Relaxed structures from a DFT study of Au on Sn's site in SnO2 (P42/mnm)

They can include metastable forms, forms that only their symmetry keeps from distorting, and reference structures, such as a clean host or a free molecule. Many lattices were held, and may come from another functional. Learned potentials proposed many of the starting structures, and made any amorphous part.

A supercell with the defect (1 Au, 80 O and 39 Sn atoms, charge +1), relaxed in r2SCAN:
120
Lattice="9.5191 -4.7596 -6.4013 -4.7596 -9.5191 6.4013 -9.5191 4.7596 -6.4013" pbc="T T T"
O 0.905 -0.901 -11.241
O 1.438 -3.28 -9.616
O -1.445 -1.452 -9.599
Sn 0 0 -9.588
O -3.275 1.436 -9.616
O -3.838 -5.694 -7.998
O -0.93 -3.846 -7.999
O 3.839 -3.831 -8.009
Sn -2.377 -2.384 -7.996
Sn 2.378 -2.382 -8.002
O -3.825 -0.927 -8.004
O 0.925 -0.926 -8.004
O -5.666 0.924 -8.005
O -3.344 -8.097 -6.402
O -1.486 -6.247 -6.401
O 3.303 -6.214 -6.401
Sn -4.759 -4.758 -6.401
Sn -0.007 -4.77 -6.401
Sn 4.753 -4.76 -6.401
O -3.304 -3.307 -6.401
O 1.453 -3.31 -6.401
O 6.21 -3.303 -6.401
O -6.211 -1.455 -6.401
O -1.449 -1.458 -6.402
Sn -4.748 -0.009 -6.401
Sn 0 0 -6.402
O -8.058 1.453 -6.401
O -3.299 1.455 -6.401
O -5.664 -8.618 -4.84
O -0.937 -8.598 -4.808
O 3.842 -8.592 -4.801
Sn -7.157 -7.124 -4.813
Sn -2.388 -7.145 -4.784
Sn 2.38 -7.139 -4.8
Sn 7.147 -7.134 -4.784
O -3.838 -5.694 -4.805
O 0.918 -5.686 -4.801
O 5.697 -5.681 -4.808
O -5.685 -3.84 -4.8
O -0.93 -3.846 -4.804
O 3.839 -3.832 -4.794
Sn -7.139 -2.38 -4.801
Sn -2.377 -2.384 -4.806
Sn 2.378 -2.382 -4.8
O -8.593 -0.92 -4.8
O -3.825 -0.927 -4.799
O 0.925 -0.926 -4.799
O -5.666 0.924 -4.799
Sn -7.121 2.364 -4.813
O -1.484 -10.956 -3.215
Sn -0.009 -9.51 -3.203
Sn 4.763 -9.519 -3.199
O -3.315 -8.067 -3.197
O 1.454 -8.064 -3.202
O 6.22 -8.063 -3.196
O -6.197 -6.239 -3.215
O -1.461 -6.216 -3.197
O 3.306 -6.215 -3.202
Sn -9.528 -4.751 -3.198
Sn -4.756 -4.759 -3.203
Sn -0.004 -4.76 -3.198
Sn 4.769 -4.769 -3.203
O -8.065 -3.305 -3.2
O -3.299 -3.304 -3.205
O 1.437 -3.28 -3.186
O -10.979 -1.456 -3.205
O -6.213 -1.455 -3.2
O -1.444 -1.452 -3.204
Sn -9.522 0 -3.203
Sn -4.751 -0.009 -3.198
Sn 0 0 -3.215
O -3.275 1.436 -3.186
Sn 2.362 -11.883 -1.589
O 0.907 -10.443 -1.603
O -5.684 -8.593 -1.603
O -0.935 -8.592 -1.603
O 3.834 -8.599 -1.602
Sn -7.138 -7.137 -1.601
Sn -2.383 -7.135 -1.595
Sn 2.38 -7.139 -1.6
O -8.598 -5.688 -1.608
O -3.829 -5.673 -1.597
O 0.926 -5.68 -1.602
O -10.456 -3.838 -1.594
O -5.677 -3.833 -1.601
O -0.922 -3.825 -1.597
Sn -11.906 -2.385 -1.617
Sn -7.139 -2.38 -1.601
Sn -2.372 -2.374 -1.617
Sn 2.398 -2.396 -1.589
O -8.602 -0.927 -1.6
O -3.823 -0.922 -1.594
O 0.905 -0.902 -1.562
O -1.46 -10.974 0
O 3.299 -10.972 0
Sn -0.012 -9.51 0
O -3.31 -8.062 0
O 1.452 -8.064 0
O -10.97 -6.216 0
O -6.213 -6.209 0
O -1.455 -6.212 0
Sn -9.512 -4.76 0
Sn -0.001 -4.761 0
Sn -4.753 -4.749 0
O -8.063 -3.305 0
O -3.273 -3.272 0
O -1.415 -1.422 0
Au 0 0 0
O 0.907 -10.444 1.603
O -5.684 -8.593 1.602
O -0.934 -8.592 1.603
Sn -7.138 -7.137 1.601
Sn -2.383 -7.135 1.595
O -8.598 -5.688 1.608
O -3.829 -5.673 1.597
O -0.921 -3.825 1.597
O -1.484 -10.955 3.215
O -3.315 -8.067 3.197
O -6.196 -6.239 3.215
O -5.664 -8.618 4.84
